Relaxed structures from a DFT study of Al(C2H5)2(dmap) adsorbed on Al/Ni-terminated NiAl(110)

They can include metastable forms and reference structures, such as a clean host or a free molecule. Learned potentials proposed many of the starting structures, and made any amorphous part.

A slab (Al57C9H22NNi56O), relaxed in rev-vdW-DF2 with the first 56 atoms held:
146
Lattice="14.112 0 0 -4.704 11.6418 0 0 0 25" pbc="T T F"
Ni 0 0 6
Ni 7.056 0 6
Al 4.704 0.832 6
Al 11.76 0.832 6
Ni 2.352 1.663 6
Ni 9.408 1.663 6
Al 0 2.495 6
Al 7.056 2.495 6
Ni 4.704 3.326 6
Ni 11.76 3.326 6
Al 2.352 4.158 6
Al 9.408 4.158 6
Ni 0 4.989 6
Ni 7.056 4.989 6
Al -2.352 5.821 6
Al 4.704 5.821 6
Ni 2.352 6.652 6
Ni 9.408 6.652 6
Al 0 7.484 6
Al 7.056 7.484 6
Ni -2.352 8.316 6
Ni 4.704 8.316 6
Al 2.352 9.147 6
Al 9.408 9.147 6
Ni 0 9.979 6
Ni 7.056 9.979 6
Al -2.352 10.81 6
Al 4.704 10.81 6
Ni 3.528 0 8.037
Ni 10.584 0 8.037
Al 1.176 0.832 8.037
Al 8.232 0.832 8.037
Ni 5.88 1.663 8.037
Ni 12.936 1.663 8.037
Al 3.528 2.495 8.037
Al 10.584 2.495 8.037
Ni 1.176 3.326 8.037
Ni 8.232 3.326 8.037
Al -1.176 4.158 8.037
Al 5.88 4.158 8.037
Ni 3.528 4.989 8.037
Ni 10.584 4.989 8.037
Al 1.176 5.821 8.037
Al 8.232 5.821 8.037
Ni -1.176 6.652 8.037
Ni 5.88 6.652 8.037
Al 3.528 7.484 8.037
Al 10.584 7.484 8.037
Ni 1.176 8.316 8.037
Ni 8.232 8.316 8.037
Al -1.176 9.147 8.037
Al 5.88 9.147 8.037
Ni -3.528 9.979 8.037
Ni 3.528 9.979 8.037
Al 1.176 10.81 8.037
Al 8.232 10.81 8.037
Ni 0.005 0.005 10.031
Ni 7.064 0.003 10.034
Ni 2.352 1.666 10.038
Ni 9.411 1.664 10.046
Ni 4.7 3.324 10.04
Ni 11.755 3.321 10.032
Ni 0.002 4.994 10.029
Ni 7.045 4.989 10.044
Ni 2.35 6.659 10.04
Al 7.044 7.473 10.047
Ni 4.697 8.315 10.046
Ni 7.061 9.961 10.044
Al 4.708 0.831 10.065
Al 11.762 0.826 10.071
Al -0.001 2.497 10.075
Al 7.055 2.494 10.071
Al 2.351 4.16 10.074
Al 9.4 4.158 10.055
Al -2.35 5.826 10.073
Al 4.692 5.817 10.067
Ni 9.427 6.675 10.08
Al -0.001 7.492 10.06
Ni -2.352 8.321 10.12
Al 9.417 9.149 10.085
Al 2.351 9.152 10.066
Ni -0.021 9.965 10.058
Al -2.345 10.813 10.051
Al 4.707 10.811 10.073
Ni 10.589 0.006 11.995
Ni 5.878 1.664 11.993
Ni 12.934 1.657 11.996
Ni 1.175 3.33 11.998
Ni 8.234 3.331 11.991
Ni 3.525 4.989 12.001
Ni 10.574 4.974 11.96
Ni 5.853 6.649 11.978
Ni -1.159 6.686 11.979
Ni 1.158 8.317 11.98
Ni 8.183 8.304 11.992
Ni -3.467 10.013 11.97
Ni 3.532 9.979 11.997
Ni -1.19 11.626 11.974
Al 1.185 10.814 12.129
Al 1.175 0.838 12.194
Al 8.232 0.834 12.197
Al 3.527 2.489 12.187
Al 10.586 2.498 12.201
Al -1.179 4.166 12.163
Al 5.873 4.153 12.193
Al 1.172 5.822 12.183
Al 8.223 5.821 12.152
Al 3.513 7.487 12.193
Al 5.875 9.154 12.185
Al 8.247 10.796 12.171
Al 10.596 7.485 12.41
Al -1.151 9.16 12.568
O 10.285 7.605 14.257
Al 8.429 7.997 14.451
H -1.528 6.178 14.605
H 7.483 5.55 14.693
H 1.059 8.848 14.829
N -1.015 9.258 14.839
H 0.227 10.985 14.757
H -1.52 11.326 14.811
H 0.042 7.409 14.995
H 8.971 10.457 15.045
H 7.248 10.16 15.126
C -0.727 10.672 15.2
C 0.147 8.453 15.298
C 7.571 6.426 15.363
C -2.981 7.576 15.429
H -2.986 9.699 15.393
C 8.224 9.736 15.434
H 11.238 5.431 15.476
C -2.181 6.285 15.484
H 6.519 6.744 15.52
C -2.25 8.91 15.611
H 10.437 7.565 16.291
H -0.661 10.773 16.299
H -1.573 6.238 16.4
H 0.24 8.521 16.397
H 9.179 5.507 16.538
C 8.181 5.948 16.692
H -1.987 8.993 16.685
C 8.279 9.695 16.97
H 7.567 5.169 17.174
H 9.25 9.329 17.346
H 8.292 6.766 17.422
H 7.507 9.028 17.381
H 8.12 10.69 17.419

A slab (Al57C9H22NNi56O), relaxed in rev-vdW-DF2 with the first 56 atoms held:
146
Lattice="14.112 0 0 -4.704 11.6418 0 0 0 25" pbc="T T F"
Ni 0 0 6
Ni 7.056 0 6
Al 4.704 0.832 6
Al 11.76 0.832 6
Ni 2.352 1.663 6
Ni 9.408 1.663 6
Al 0 2.495 6
Al 7.056 2.495 6
Ni 4.704 3.326 6
Ni 11.76 3.326 6
Al 2.352 4.158 6
Al 9.408 4.158 6
Ni 0 4.989 6
Ni 7.056 4.989 6
Al -2.352 5.821 6
Al 4.704 5.821 6
Ni 2.352 6.652 6
Ni 9.408 6.652 6
Al 0 7.484 6
Al 7.056 7.484 6
Ni -2.352 8.316 6
Ni 4.704 8.316 6
Al 2.352 9.147 6
Al 9.408 9.147 6
Ni 0 9.979 6
Ni 7.056 9.979 6
Al -2.352 10.81 6
Al 4.704 10.81 6
Ni 3.528 0 8.037
Ni 10.584 0 8.037
Al 1.176 0.832 8.037
Al 8.232 0.832 8.037
Ni 5.88 1.663 8.037
Ni 12.936 1.663 8.037
Al 3.528 2.495 8.037
Al 10.584 2.495 8.037
Ni 1.176 3.326 8.037
Ni 8.232 3.326 8.037
Al -1.176 4.158 8.037
Al 5.88 4.158 8.037
Ni 3.528 4.989 8.037
Ni 10.584 4.989 8.037
Al 1.176 5.821 8.037
Al 8.232 5.821 8.037
Ni -1.176 6.652 8.037
Ni 5.88 6.652 8.037
Al 3.528 7.484 8.037
Al 10.584 7.484 8.037
Ni 1.176 8.316 8.037
Ni 8.232 8.316 8.037
Al -1.176 9.147 8.037
Al 5.88 9.147 8.037
Ni -3.528 9.979 8.037
Ni 3.528 9.979 8.037
Al 1.176 10.81 8.037
Al 8.232 10.81 8.037
Ni 14.097 0.009 10.045
Ni 2.356 1.662 10.031
Ni 9.408 1.656 10.043
Ni 4.711 3.327 10.038
Ni 7.057 4.985 10.047
Ni 9.403 6.65 10.032
Ni -2.35 8.321 10.024
Ni 4.711 8.312 10.028
Ni 0.004 9.98 10.034
Ni 7.055 9.978 10.049
Ni 2.35 11.639 10.041
Al 4.707 0.832 10.07
Al 11.752 0.829 10.063
Al -0.001 2.498 10.075
Al 7.057 2.491 10.075
Ni 11.785 3.333 10.087
Al 2.36 4.164 10.059
Al 9.406 4.15 10.058
Ni 0.007 4.987 10.139
Al -2.348 5.821 10.069
Al 4.708 5.82 10.065
Ni 2.336 6.639 10.057
Al 0.006 7.482 10.055
Al 7.058 7.482 10.075
Al 2.356 9.145 10.061
Al 9.406 9.146 10.07
Al -2.354 10.811 10.069
Al 4.7 10.804 10.065
Ni 3.527 0.002 11.986
Ni 12.937 1.632 12.022
Ni 5.879 1.654 11.997
Ni 1.214 3.342 11.958
Ni 8.242 3.323 11.996
Ni 3.526 4.985 11.985
Ni 10.567 4.989 11.962
Ni 5.885 6.638 11.996
Ni -1.147 6.667 11.967
Ni 1.17 8.306 11.968
Ni 8.238 8.317 12
Ni -3.524 9.976 11.988
Ni 3.524 9.972 11.989
Ni 5.867 11.614 11.986
Al 3.54 7.481 12.134
Al 1.17 0.84 12.169
Al 8.224 0.826 12.187
Al 3.537 2.495 12.182
Al 10.586 2.482 12.169
Al 5.881 4.149 12.197
Al 8.236 5.82 12.196
Al 10.596 7.483 12.168
Al -1.174 9.149 12.182
Al 5.877 9.126 12.188
Al 1.175 10.801 12.191
Al 8.241 10.805 12.192
Al -1.182 4.174 12.396
Al 1.206 5.827 12.502
O -1.094 3.921 14.26
Al 12.787 2.026 14.473
H -0.769 6.753 14.473
H 5.706 11.485 14.532
N 1.127 5.88 14.73
H 1.448 7.983 14.736
H 1.465 0.035 14.804
H 11.117 5.799 14.842
H 2.932 6.99 14.841
H 10.176 2.364 14.916
H 2.035 1.696 15.012
H 1.255 3.776 14.973
H 2.809 4.643 14.997
C -0.282 6.067 15.194
C 1.888 7.075 15.174
C 1.761 4.682 15.326
C 11 1.779 15.369
C -1.141 4.821 15.39
C 10.575 0.316 15.52
C 1.442 0.898 15.492
C 11.542 5.257 15.701
C 0.01 1.329 15.799
H 10.906 4.39 15.909
H 6.639 11.356 16.031
H 9.633 0.197 16.084
H -0.743 4.246 16.246
H -0.261 6.579 16.174
H 13.584 0.479 16.26
H 1.867 7.142 16.277
H 2 0.588 16.393
H 11.143 2.22 16.378
H 1.723 4.731 16.429
H 0.019 2.106 16.593
H 11.526 5.92 16.58

A slab (Al57C9H22NNi56O), relaxed in rev-vdW-DF2 with the first 56 atoms held:
146
Lattice="14.112 0 0 -4.704 11.6418 0 0 0 25" pbc="T T F"
Ni 0 0 6
Ni 7.056 0 6
Al 4.704 0.832 6
Al 11.76 0.832 6
Ni 2.352 1.663 6
Ni 9.408 1.663 6
Al 0 2.495 6
Al 7.056 2.495 6
Ni 4.704 3.326 6
Ni 11.76 3.326 6
Al 2.352 4.158 6
Al 9.408 4.158 6
Ni 0 4.989 6
Ni 7.056 4.989 6
Al -2.352 5.821 6
Al 4.704 5.821 6
Ni 2.352 6.652 6
Ni 9.408 6.652 6
Al 0 7.484 6
Al 7.056 7.484 6
Ni -2.352 8.316 6
Ni 4.704 8.316 6
Al 2.352 9.147 6
Al 9.408 9.147 6
Ni 0 9.979 6
Ni 7.056 9.979 6
Al -2.352 10.81 6
Al 4.704 10.81 6
Ni 3.528 0 8.037
Ni 10.584 0 8.037
Al 1.176 0.832 8.037
Al 8.232 0.832 8.037
Ni 5.88 1.663 8.037
Ni 12.936 1.663 8.037
Al 3.528 2.495 8.037
Al 10.584 2.495 8.037
Ni 1.176 3.326 8.037
Ni 8.232 3.326 8.037
Al -1.176 4.158 8.037
Al 5.88 4.158 8.037
Ni 3.528 4.989 8.037
Ni 10.584 4.989 8.037
Al 1.176 5.821 8.037
Al 8.232 5.821 8.037
Ni -1.176 6.652 8.037
Ni 5.88 6.652 8.037
Al 3.528 7.484 8.037
Al 10.584 7.484 8.037
Ni 1.176 8.316 8.037
Ni 8.232 8.316 8.037
Al -1.176 9.147 8.037
Al 5.88 9.147 8.037
Ni -3.528 9.979 8.037
Ni 3.528 9.979 8.037
Al 1.176 10.81 8.037
Al 8.232 10.81 8.037
Ni 7.056 0.002 10.044
Ni 9.405 1.663 10.04
Ni 4.707 3.329 10.034
Ni 11.761 3.326 10.035
Ni 0.001 4.992 10.04
Ni 7.059 4.992 10.045
Ni 2.352 6.651 10.045
Ni 9.407 6.654 10.047
Ni -2.354 8.308 10.034
Ni 4.702 8.314 10.043
Ni 0.003 9.98 10.034
Ni 7.052 9.978 10.037
Ni 0.019 0.011 10.057
Al 4.705 0.836 10.064
Al 11.761 0.831 10.067
Ni 2.333 1.647 10.07
Al 0.002 2.497 10.069
Al 7.057 2.497 10.075
Al 2.354 4.155 10.069
Al 9.408 4.159 10.076
Al -2.352 5.818 10.076
Al 4.705 5.822 10.075
Al 0 7.484 10.076
Al 7.055 7.484 10.076
Al 2.352 9.146 10.076
Al 9.405 9.147 10.065
Al -2.354 10.807 10.071
Al 4.699 10.808 10.069
Ni 3.517 0.004 11.977
Ni 5.879 1.66 11.996
Ni 12.957 1.666 11.982
Ni 1.17 3.314 11.988
Ni 8.233 3.328 12.001
Ni 3.524 4.993 11.997
Ni 10.586 4.993 12.003
Ni -1.176 6.647 12.001
Ni 5.88 6.652 12.002
Ni 1.175 8.314 12.001
Ni 8.237 8.318 12.001
Ni -3.528 9.983 11.983
Ni 3.529 9.98 12.001
Ni 5.87 11.64 11.984
Al 3.534 2.506 12.149
Al 8.234 10.808 12.14
Al 8.23 0.834 12.198
Al 10.59 2.498 12.178
Al -1.175 4.151 12.198
Al 5.878 4.156 12.196
Al 1.174 5.814 12.195
Al 8.232 5.822 12.197
Al 3.528 7.485 12.197
Al 10.588 7.49 12.194
Al -1.179 9.145 12.172
Al 5.88 9.145 12.192
Al 1.172 10.809 12.186
Al 1.153 0.837 12.547
H 3.173 0.048 14.213
O 1.244 0.761 14.483
H 11.731 0.641 14.603
H 7.529 10.636 14.875
H -2.684 9.905 15.036
C 2.511 0.327 15.067
H 3.39 2.289 15.148
H 0.299 3.778 15.358
C 7.498 11.631 15.359
H 12.689 3.455 15.59
H 9.361 9.267 15.55
Al -0.108 0.699 15.761
C 3.2 1.444 15.829
C -2.492 10.672 15.805
C -0.464 3.563 16.125
H 4.174 1.087 16.199
H 5.586 11.169 16.346
H -1.642 10.338 16.424
C 9.64 9.49 16.588
N -3.736 10.783 16.64
C 6.58 11.575 16.596
H 2.612 1.825 16.673
H -0.551 4.462 16.759
C -0.113 2.296 16.933
H 11.127 0.936 17.023
H 10.277 8.678 16.976
H 8.73 9.561 17.197
H 6.986 10.946 17.406
H 0.827 2.47 17.483
H 13.232 2.143 17.715
H 1.894 0.365 18.112
C -3.407 11.091 18.055
H -2.841 10.257 18.503
H -4.337 11.243 18.62

A slab (Al57C9H22NNi56O), relaxed in rev-vdW-DF2 with the first 56 atoms held:
146
Lattice="14.112 0 0 -4.704 11.6418 0 0 0 25" pbc="T T F"
Ni 0 0 6
Ni 7.056 0 6
Al 4.704 0.832 6
Al 11.76 0.832 6
Ni 2.352 1.663 6
Ni 9.408 1.663 6
Al 0 2.495 6
Al 7.056 2.495 6
Ni 4.704 3.326 6
Ni 11.76 3.326 6
Al 2.352 4.158 6
Al 9.408 4.158 6
Ni 0 4.989 6
Ni 7.056 4.989 6
Al -2.352 5.821 6
Al 4.704 5.821 6
Ni 2.352 6.652 6
Ni 9.408 6.652 6
Al 0 7.484 6
Al 7.056 7.484 6
Ni -2.352 8.316 6
Ni 4.704 8.316 6
Al 2.352 9.147 6
Al 9.408 9.147 6
Ni 0 9.979 6
Ni 7.056 9.979 6
Al -2.352 10.81 6
Al 4.704 10.81 6
Ni 3.528 0 8.037
Ni 10.584 0 8.037
Al 1.176 0.832 8.037
Al 8.232 0.832 8.037
Ni 5.88 1.663 8.037
Ni 12.936 1.663 8.037
Al 3.528 2.495 8.037
Al 10.584 2.495 8.037
Ni 1.176 3.326 8.037
Ni 8.232 3.326 8.037
Al -1.176 4.158 8.037
Al 5.88 4.158 8.037
Ni 3.528 4.989 8.037
Ni 10.584 4.989 8.037
Al 1.176 5.821 8.037
Al 8.232 5.821 8.037
Ni -1.176 6.652 8.037
Ni 5.88 6.652 8.037
Al 3.528 7.484 8.037
Al 10.584 7.484 8.037
Ni 1.176 8.316 8.037
Ni 8.232 8.316 8.037
Al -1.176 9.147 8.037
Al 5.88 9.147 8.037
Ni -3.528 9.979 8.037
Ni 3.528 9.979 8.037
Al 1.176 10.81 8.037
Al 8.232 10.81 8.037
Ni 7.056 0.002 10.044
Ni 9.405 1.666 10.039
Ni 4.712 3.337 10.039
Ni 11.755 3.324 10.034
Ni 0.013 4.981 10.039
Ni 7.06 4.99 10.043
Ni 9.404 6.65 10.038
Ni 2.354 6.656 10.046
Ni -2.353 8.313 10.03
Ni 4.695 8.317 10.03
Ni 0.002 9.978 10.036
Ni 14.105 -0.001 10.124
Al 4.707 0.838 10.056
Al 11.752 0.825 10.05
Ni 2.325 1.655 10.08
Al -0.006 2.488 10.085
Al 7.058 2.496 10.072
Al 2.366 4.164 10.053
Al 9.408 4.158 10.076
Al -2.35 5.819 10.07
Al 4.71 5.828 10.066
Al -0.001 7.485 10.073
Al 7.049 7.484 10.06
Al 2.349 9.148 10.075
Al 9.402 9.148 10.063
Ni 7.074 9.991 10.057
Al -2.357 10.809 10.072
Al 4.703 10.81 10.067
Ni 3.551 -0.001 11.958
Ni 10.602 0.008 11.979
Ni 12.876 1.613 11.969
Ni 5.878 1.665 11.992
Ni 8.232 3.328 11.998
Ni 1.189 3.373 11.998
Ni 3.546 5.015 11.982
Ni 10.596 4.989 11.998
Ni -1.182 6.655 11.992
Ni 5.884 6.651 11.996
Ni 1.168 8.316 12
Ni 8.227 8.313 11.972
Ni -3.561 9.974 11.977
Ni 3.524 9.986 11.994
Al 3.535 2.504 12.141
Al 5.868 9.141 12.13
Al 8.236 0.833 12.19
Al 10.576 2.497 12.198
Al -1.165 4.143 12.172
Al 5.888 4.16 12.196
Al 1.169 5.831 12.182
Al 8.237 5.821 12.189
Al 3.53 7.497 12.2
Al 10.584 7.488 12.179
Al -1.194 9.155 12.191
Al 1.175 10.811 12.197
Al 1.185 0.843 12.353
Al 8.207 10.776 12.547
O 1.193 1.113 14.207
Al 1.263 3.001 14.49
H -3.421 10.757 14.623
H 3.38 4.39 14.729
H 7.904 8.504 14.721
H 6.063 10.025 14.821
N 8.107 10.61 14.819
H 11.044 0.143 14.867
H -1.273 3.163 14.938
H 3.773 2.712 15.04
H 9.566 9.066 14.983
C 0.996 0.042 15.156
H -0.487 4.7 15.221
C 8.517 9.251 15.246
C 6.7 10.816 15.239
C 3.036 3.502 15.294
H 13.174 0.964 15.37
C -0.396 3.618 15.44
C 8.924 11.621 15.55
H 2.955 0.334 16.015
H 8.379 9.145 16.337
H 6.63 10.786 16.342
C 1.915 0.228 16.352
H 8.827 11.4 16.631
C 3.109 3.818 16.796
H 1.64 1.121 16.933
C -0.509 3.413 16.962
H -2.857 10.996 17.018
H 4.133 4.082 17.111
H 2.463 4.671 17.055
H -0.438 2.351 17.25
H 2.791 2.97 17.423
H -1.47 3.783 17.358
H 0.29 3.94 17.502
